Relaxed crystal structures

CaV3O8 (P21/m), relaxed in r2SCAN+U:
{"group": "P2_1/m", "cell": {"a": 6.756, "b": 5.698, "c": 9.239, "beta": 103.26}, "sites": [["Ca", "2e", 0.9252, 0.25, 0.2512], ["V", "2e", 0.4437, 0.25, 0.3332], ["V", "2e", 0.1404, 0.75, 0.1769], ["V", "2e", 0.7427, 0.75, 0.3483], ["O", "2e", 0.4586, 0.25, 0.5116], ["O", "4f", 0.2365, 0.0159, 0.2555], ["O", "4f", 0.6437, 0.0291, 0.2961], ["O", "2e", 0.8882, 0.75, 0.1969], ["O", "2e", 0.1445, 0.75, 1.0007], ["O", "2e", 0.9332, 0.75, 0.4926]]}
